Relaxed crystal structures

HoAuSn (F-43m), relaxed in r2SCAN:
{"group": "F-43m", "cell": {"a": 6.656}, "sites": [["Ho", "4a", 0, 0, 0], ["Sn", "4b", 0.5, 0.5, 0.5], ["Au", "4c", 0.25, 0.25, 0.25]]}

LiCaAu (Pnma), relaxed in r2SCAN:
{"group": "Pnma", "cell": {"a": 7.345, "b": 4.236, "c": 8.565}, "sites": [["Ca", "4c", 0.0354, 0.25, 0.6815], ["Au", "4c", 0.2628, 0.25, 0.3798], ["Li", "4c", 0.133, 0.25, 0.0609]]}

CsAuHg (Imm2), relaxed in r2SCAN:
{"group": "Imm2", "cell": {"a": 6.882, "b": 6.337, "c": 8.924}, "sites": [["Cs", "2a", 0, 0, 0.5], ["Cs", "2b", 0, 0.5, 0.2636], ["Au", "4c", 0.2132, 0, 0.1249], ["Hg", "4d", 0, 0.2623, 0.8638]]}

KAuHg (Imma), relaxed in r2SCAN:
{"group": "Imma", "cell": {"a": 6.071, "b": 6.093, "c": 8.524}, "sites": [["K", "4e", 0, 0.25, 0.63], ["Au", "4a", 0, 0, 0], ["Hg", "4c", 0.25, 0.25, 0.25]]}

CsAuCd (Imm2), relaxed in r2SCANh:
{"group": "Imm2", "cell": {"a": 7.142, "b": 6.196, "c": 8.963}, "sites": [["Cs", "2a", 0, 0, 0.5], ["Cs", "2b", 0, 0.5, 0.2698], ["Au", "4c", 0.2088, 0, 0.1111], ["Cd", "4d", 0, 0.2564, 0.8803]]}

ZrAuGa (F-43m), relaxed in r2SCANh:
{"group": "F-43m", "cell": {"a": 6.253}, "sites": [["Zr", "4a", 0, 0, 0], ["Ga", "4b", 0.5, 0.5, 0.5], ["Au", "4c", 0.25, 0.25, 0.25]]}
